Relaxed structures: I4/mmm Ba2ZnN2(110) on P3221 SiO2(10-10)

2 cells of Ba2ZnN2(110) on 3 of SiO2(10-10), with [1-1-1] along [1-21-3]; the film is strained by +3.2% and +0.7% in the plane and −1.6% along its normal. The learned potential PET-MAD placed the film on the substrate, for up to three pairs of terminations. DFT then relaxed up to 6 Å on each side of the interface, with the rest of the substrate held and the rest of the film rigid, and the same atoms of each slab alone.

The interface (32 Ba, 32 N, 90 O, 45 Si and 16 Zn atoms), relaxed in r2SCAN+rVV10:
215
Lattice="4.874 5.3827 0 -9.748 5.3827 0 0 0 56" pbc="T T F"
O -5.275 4.505 6.566
O -0.401 4.505 6.566
O -5.275 9.888 6.566
Si -4.905 3.753 7.817
Si -0.031 3.753 7.817
Si -4.905 9.136 7.817
O -0.739 2.419 8.359
O -5.613 7.802 8.359
O -0.739 7.802 8.359
O -3.799 4.196 8.913
O 1.075 4.196 8.913
O -3.799 9.578 8.913
O -7.62 6.56 9.503
O -2.746 6.56 9.503
O 2.128 6.56 9.503
Si -1.279 1.794 9.748
Si -6.153 7.177 9.748
Si -1.279 7.177 9.748
Si -8.588 5.38 10.024
Si -3.714 5.38 10.024
Si 1.16 5.38 10.024
O -0.319 0.599 10.255
O -5.193 5.982 10.255
O -0.319 5.982 10.255
O -1.312 2.972 10.851
O -6.186 8.355 10.851
O -1.312 8.355 10.851
O -8.052 4.76 11.408
O -3.178 4.76 11.408
O 1.696 4.76 11.408
Si -2.255 3.579 12.011
Si 2.619 3.579 12.011
Si -2.255 8.961 12.011
O -3.198 2.396 12.575
O 1.676 2.396 12.575
O -3.198 7.778 12.575
O -6.204 4.193 13.176
O -1.33 4.193 13.176
O 3.544 4.193 13.176
O -0.345 1.19 13.744
O -5.219 6.573 13.744
O -0.345 6.573 13.744
Si 1.132 1.794 13.97
Si -3.742 7.177 13.97
Si 1.132 7.177 13.97
Si -6.179 5.383 14.27
Si -1.305 5.383 14.27
Si 3.569 5.383 14.27
O -7.656 5.987 14.496
O -2.782 5.987 14.496
O 2.092 5.987 14.496
O -3.767 2.984 15.064
O 1.107 2.984 15.064
O -3.767 8.367 15.064
O -5.636 4.779 15.662
O -0.762 4.779 15.662
O 4.112 4.779 15.662
Si -4.701 3.589 16.231
Si 0.173 3.589 16.231
Si -4.701 8.971 16.231
O -0.762 2.398 16.799
O -5.636 7.781 16.799
O -0.762 7.781 16.799
O -3.767 4.193 17.397
O 1.107 4.193 17.397
O -3.767 9.575 17.397
O -7.656 6.573 17.965
O -2.782 6.573 17.965
O 2.092 6.573 17.965
Si -1.305 1.794 18.191
Si -6.179 7.177 18.191
Si -1.305 7.177 18.191
Si -8.616 5.383 18.491
Si -3.742 5.383 18.491
Si 1.132 5.383 18.491
O -0.345 0.604 18.717
O -5.219 5.987 18.717
O -0.345 5.987 18.717
O -1.33 2.984 19.285
O -6.204 8.367 19.285
O -1.33 8.367 19.285
O -8.073 4.779 19.883
O -3.199 4.779 19.883
O 1.675 4.779 19.883
Si -2.264 3.589 20.452
Si 2.61 3.589 20.452
Si -2.264 8.971 20.452
O -3.199 2.398 21.02
O 1.675 2.398 21.02
O -3.199 7.781 21.02
O -6.204 4.193 21.618
O -1.33 4.193 21.618
O 3.544 4.193 21.618
O -0.345 1.19 22.186
O -5.219 6.573 22.186
O -0.345 6.573 22.186
Si 1.132 1.794 22.412
Si -3.742 7.177 22.412
Si 1.132 7.177 22.412
Si -6.172 5.381 22.712
Si -1.294 5.379 22.717
Si 3.573 5.396 22.697
O -7.65 5.985 22.936
O 2.091 5.98 22.922
O -2.771 5.993 22.95
O 1.087 2.968 23.506
O -3.781 8.367 23.497
O -3.834 2.886 23.614
O -5.59 4.787 24.088
O -0.731 4.77 24.101
O 4.202 4.908 24.092
Si -4.676 9.053 24.643
Si 0.182 3.567 24.689
Si -4.689 3.633 24.768
O -5.77 8.033 25.214
O -0.801 2.438 25.315
O -0.866 8.051 25.561
O 1.224 4.101 25.805
O -3.645 9.54 25.786
O -3.655 4.244 25.866
O -7.809 6.742 26.225
O 2.085 6.517 26.491
Si -6.311 7.31 26.54
Si -1.279 1.719 26.675
O -5.386 5.97 26.654
O -2.862 6.63 26.724
O -0.43 5.782 26.79
Si -1.321 7.144 26.809
Si 1.129 5.248 26.943
Si -8.442 5.362 26.862
Si -3.902 5.392 27.018
O -0.287 0.466 27.092
O -6.243 8.149 27.909
O -1.258 2.688 27.969
N -7.753 5.014 28.338
O -1.135 7.774 28.298
Zn -5.931 4.62 28.434
N 1.31 4.844 28.555
N -3.99 4.855 28.63
Zn 3.155 4.66 28.989
Ba 1.048 2.001 29.163
Ba -1.269 4.871 29.233
Ba -3.531 2.189 29.251
Ba -3.988 8.291 29.323
N 4.216 4.982 30.466
N -0.673 3.675 31.807
Zn -2.229 2.77 32.108
Ba 2.096 4.495 32.071
Ba -5.472 4.551 32.083
Ba -8.922 5.94 32.248
N 0.974 7.362 32.167
Zn -4.71 7.941 32.338
N -2.976 8.616 32.297
Ba -1.46 6.298 32.432
N -6.352 7.122 32.361
N 0.614 0.797 35.069
Ba -0.308 3.463 35.071
N -5.087 4.505 35.072
N 2.224 4.505 35.072
Zn -3.453 5.336 35.071
Zn 3.858 5.336 35.071
N -1.823 6.18 35.069
Ba -6.598 7.198 35.071
Ba 0.713 7.198 35.071
Ba -2.745 8.846 35.071
Zn -2.234 2.645 37.957
N -0.604 3.489 37.955
Ba -5.38 4.506 37.957
Ba 1.931 4.506 37.957
Ba -8.837 6.155 37.957
Ba -1.526 6.155 37.957
N -6.306 7.197 37.958
N 1.005 7.197 37.958
Zn -4.671 8.027 37.957
N -3.041 8.871 37.955
N 0.614 0.797 40.841
Ba -0.308 3.463 40.843
N -5.087 4.505 40.844
N 2.224 4.505 40.844
Zn -3.453 5.336 40.843
Zn 3.858 5.336 40.843
N -1.823 6.18 40.841
Ba -6.598 7.198 40.843
Ba 0.713 7.198 40.843
Ba -2.745 8.846 40.843
Zn -2.234 2.645 43.729
N -0.604 3.489 43.727
Ba -5.38 4.506 43.729
Ba 1.931 4.506 43.729
Ba -8.837 6.155 43.73
Ba -1.526 6.155 43.73
N -6.306 7.197 43.731
N 1.005 7.197 43.731
Zn -4.671 8.027 43.729
N -3.041 8.871 43.727
Ba -0.326 3.474 46.61
Ba -6.583 7.187 46.61
Ba 0.728 7.187 46.61
Ba -2.763 8.857 46.61
N 0.64 0.735 46.708
N -5.126 4.565 46.716
N 2.185 4.564 46.716
Zn -3.458 5.336 46.702
Zn 3.853 5.336 46.702
N -1.797 6.118 46.708
N -0.607 3.463 49.331
N -6.321 7.201 49.334
N 0.99 7.201 49.334
N -3.044 8.846 49.331
Zn -2.244 2.639 49.453
Ba -5.466 4.47 49.47
Ba 1.845 4.47 49.47
Ba -8.762 6.195 49.469
Ba -1.451 6.195 49.469
Zn -4.681 8.022 49.453

The strained slab of I4/mmm Ba2ZnN2(110) alone (32 Ba, 32 N and 16 Zn atoms), relaxed in r2SCAN+rVV10:
80
Lattice="4.874 5.3827 0 -9.748 5.3827 0 0 0 33.6" pbc="T T F"
Ba -0.248 3.493 6.716
Ba -6.673 7.14 6.716
Ba 0.637 7.142 6.715
Ba -2.687 8.876 6.717
Zn -3.462 5.319 6.754
Zn 3.849 5.318 6.753
N 0.64 0.732 6.858
N -5.127 4.523 6.858
N 2.185 4.521 6.857
N -1.798 6.116 6.857
Zn -2.241 2.627 9.518
N -0.571 3.392 9.51
N -6.348 7.244 9.511
N 0.963 7.245 9.51
Zn -4.678 8.01 9.519
N -3.009 8.775 9.51
Ba -5.352 4.485 9.589
Ba 1.96 4.485 9.588
Ba -8.879 6.15 9.589
Ba -1.568 6.149 9.589
N 0.61 0.78 12.469
Ba -0.313 3.445 12.471
N -5.092 4.488 12.472
N 2.219 4.488 12.472
Zn -3.458 5.318 12.471
Zn 3.853 5.318 12.471
N -1.827 6.162 12.469
Ba -6.603 7.18 12.471
Ba 0.708 7.18 12.471
Ba -2.75 8.828 12.471
Zn -2.239 2.627 15.357
N -0.609 3.471 15.355
Ba -5.384 4.489 15.357
Ba 1.927 4.489 15.357
Ba -8.842 6.137 15.357
Ba -1.531 6.137 15.357
N -6.31 7.179 15.358
N 1.001 7.179 15.358
Zn -4.676 8.01 15.357
N -3.046 8.854 15.355
N 0.61 0.78 18.241
Ba -0.313 3.445 18.243
N -5.092 4.488 18.244
N 2.219 4.488 18.244
Zn -3.458 5.318 18.243
Zn 3.853 5.318 18.243
N -1.827 6.162 18.241
Ba -6.603 7.18 18.243
Ba 0.708 7.18 18.243
Ba -2.75 8.828 18.243
Zn -2.239 2.627 21.129
N -0.609 3.471 21.127
Ba -5.384 4.489 21.13
Ba 1.927 4.489 21.13
Ba -8.842 6.137 21.13
Ba -1.531 6.137 21.13
N -6.31 7.179 21.131
N 1.001 7.179 21.131
Zn -4.676 8.01 21.129
N -3.046 8.854 21.127
Ba -0.331 3.457 24.011
Ba -6.587 7.169 24.01
Ba 0.724 7.169 24.01
Ba -2.768 8.839 24.011
N 0.635 0.718 24.108
N -5.13 4.547 24.116
N 2.181 4.547 24.116
Zn -3.463 5.319 24.101
Zn 3.848 5.319 24.101
N -1.802 6.1 24.108
N -0.612 3.445 26.731
N -6.325 7.183 26.733
N 0.986 7.183 26.733
N -3.049 8.828 26.731
Zn -2.249 2.621 26.853
Ba -5.47 4.453 26.87
Ba 1.841 4.452 26.87
Ba -8.767 6.178 26.869
Ba -1.456 6.178 26.869
Zn -4.686 8.004 26.853

The interface (32 Ba, 32 N, 90 O, 45 Si and 16 Zn atoms), relaxed in r2SCAN+rVV10:
215
Lattice="4.874 5.3827 0 -9.748 5.3827 0 0 0 56" pbc="T T F"
O -3.89 3.945 7.024
O 0.984 3.945 7.024
O -3.89 9.328 7.024
O -6.995 6.143 7.262
O -2.121 6.143 7.262
O 2.753 6.143 7.262
Si -8.28 5.165 7.813
Si -3.406 5.165 7.813
Si 1.468 5.165 7.813
Si -1.035 1.584 8.031
Si -5.91 6.967 8.031
Si -1.035 6.967 8.031
O 0.406 1.032 8.12
O -4.468 6.415 8.12
O 0.406 6.415 8.12
O -1.316 2.802 8.975
O -6.19 8.185 8.975
O -1.316 8.185 8.975
O -7.778 4.863 9.377
O -2.904 4.863 9.377
O 1.97 4.863 9.377
Si -2.238 3.586 10.073
Si 2.636 3.586 10.073
Si -2.238 8.969 10.073
O -3.248 2.47 10.648
O 1.626 2.47 10.648
O -3.248 7.852 10.648
O -6.176 4.16 11.259
O -1.302 4.16 11.259
O 3.572 4.16 11.259
O -0.342 1.18 11.782
O -5.216 6.563 11.782
O -0.342 6.563 11.782
Si 1.129 1.802 12.027
Si -3.745 7.185 12.027
Si 1.129 7.185 12.027
Si -6.179 5.383 12.328
Si -1.305 5.383 12.328
Si 3.569 5.383 12.328
O -7.656 5.987 12.554
O -2.782 5.987 12.554
O 2.092 5.987 12.554
O -3.767 2.984 13.122
O 1.107 2.984 13.122
O -3.767 8.367 13.122
O -5.636 4.779 13.72
O -0.762 4.779 13.72
O 4.112 4.779 13.72
Si -4.701 3.589 14.288
Si 0.173 3.589 14.288
Si -4.701 8.971 14.288
O -0.762 2.398 14.857
O -5.636 7.781 14.857
O -0.762 7.781 14.857
O -3.767 4.193 15.455
O 1.107 4.193 15.455
O -3.767 9.575 15.455
O -7.656 6.573 16.023
O -2.782 6.573 16.023
O 2.092 6.573 16.023
Si -1.305 1.794 16.249
Si -6.179 7.177 16.249
Si -1.305 7.177 16.249
Si -8.616 5.383 16.549
Si -3.742 5.383 16.549
Si 1.132 5.383 16.549
O -0.345 0.604 16.775
O -5.219 5.987 16.775
O -0.345 5.987 16.775
O -1.33 2.984 17.343
O -6.204 8.367 17.343
O -1.33 8.367 17.343
O -8.073 4.779 17.941
O -3.199 4.779 17.941
O 1.675 4.779 17.941
Si -2.264 3.589 18.509
Si 2.61 3.589 18.509
Si -2.264 8.971 18.509
O -3.199 2.398 19.078
O 1.675 2.398 19.078
O -3.199 7.781 19.078
O -6.204 4.193 19.676
O -1.33 4.193 19.676
O 3.544 4.193 19.676
O -0.345 1.19 20.244
O -5.219 6.573 20.244
O -0.345 6.573 20.244
Si 1.132 1.794 20.47
Si -3.742 7.177 20.47
Si 1.132 7.177 20.47
Si -6.179 5.383 20.77
Si -1.305 5.383 20.77
Si 3.569 5.383 20.77
O -7.656 5.987 20.996
O -2.782 5.987 20.996
O 2.092 5.987 20.996
O -3.767 2.984 21.564
O 1.107 2.984 21.564
O -3.767 8.367 21.564
O -5.64 4.742 22.16
O 4.055 4.748 22.163
O -0.76 4.793 22.163
Si 0.193 3.618 22.728
Si -4.675 9.01 22.709
Si -4.597 3.671 22.786
O -0.699 2.362 23.238
O -5.467 7.755 23.33
O -3.517 4.419 23.723
O -0.54 8.032 23.763
O -3.719 9.754 23.758
O 1.103 4.28 23.881
O -7.457 6.616 24.514
O 2.296 6.498 24.587
Si -1.173 1.892 24.708
O -2.504 6.59 24.694
Si -5.977 7.205 24.748
Si -8.495 5.464 24.925
Si -3.529 5.387 25.015
Si 1.302 5.32 25.102
Si -1.092 7.272 25.084
O -5.047 5.951 25.243
O -0.139 0.8 25.333
O -1.057 3.262 25.584
O -0.058 6.109 25.555
O -5.927 8.449 25.771
O -8.053 4.676 26.24
O 1.773 4.47 26.407
O -3.177 4.551 26.363
O -1.384 8.235 26.391
Si -1.941 3.561 26.947
Si 2.876 3.38 27.098
Si -2.826 8.739 27.114
O -2.399 2.055 27.347
O -3.784 7.452 27.301
O -7.479 7.353 27.561
Ba -5.416 5.366 28.157
Ba 0.021 1.347 28.33
N -1.242 4.238 28.362
N 3.502 4.236 28.436
Ba 1.254 5.717 28.734
N -2.741 9.358 28.74
Zn -4.595 8.935 28.771
Zn -2.792 3.502 29.226
Ba -1.793 6.874 29.187
N -4.482 2.975 29.464
N 0.158 1.658 31.541
Ba -7.064 8.22 31.476
Zn -1.534 0.925 31.624
Ba -7.996 4.594 31.589
N 1.675 5.505 31.718
Zn -4.016 6.37 31.747
Ba -0.743 4.407 31.836
N -5.741 5.801 31.766
N -2.284 6.921 31.811
Ba -4.749 2.884 31.927
Ba 0.568 1.822 34.603
N -4.212 2.864 34.604
Zn -2.578 3.695 34.603
N -0.947 4.539 34.601
Ba -5.723 5.556 34.603
Ba 1.588 5.556 34.603
Ba -1.869 7.204 34.603
N -6.649 8.247 34.604
Zn -5.015 9.077 34.603
N -3.384 9.921 34.601
Zn -1.359 1.003 37.489
N 0.271 1.847 37.487
Ba -4.504 2.865 37.489
Ba -7.962 4.513 37.489
Ba -0.651 4.513 37.489
N -5.43 5.555 37.49
N 1.881 5.555 37.49
Zn -3.796 6.386 37.489
N -2.166 7.23 37.487
Ba -6.941 8.248 37.489
Ba 0.568 1.822 40.376
N -4.212 2.864 40.377
Zn -2.578 3.695 40.375
N -0.947 4.539 40.373
Ba -5.723 5.556 40.376
Ba 1.588 5.556 40.376
Ba -1.869 7.204 40.376
N -6.649 8.247 40.377
Zn -5.015 9.077 40.375
N -3.384 9.921 40.373
Zn -1.359 1.003 43.261
N 0.271 1.847 43.259
Ba -4.504 2.865 43.262
Ba -7.962 4.513 43.262
Ba -0.651 4.513 43.262
N -5.43 5.555 43.263
N 1.881 5.555 43.263
Zn -3.796 6.386 43.261
N -2.166 7.23 43.259
Ba -6.941 8.248 43.262
Ba 0.549 1.833 46.143
Ba -5.707 5.546 46.143
Ba 1.604 5.546 46.143
Ba -1.888 7.216 46.143
N -4.25 2.923 46.248
Zn -2.583 3.695 46.234
N -0.922 4.477 46.24
N -6.687 8.306 46.248
Zn -5.02 9.078 46.234
N -3.359 9.86 46.24
N 0.268 1.821 48.863
N -5.445 5.559 48.866
N 1.866 5.559 48.866
N -2.169 7.204 48.863
Zn -1.369 0.998 48.985
Ba -4.59 2.829 49.002
Ba -7.887 4.554 49.001
Ba -0.576 4.554 49.001
Zn -3.806 6.38 48.985
Ba -7.027 8.212 49.002
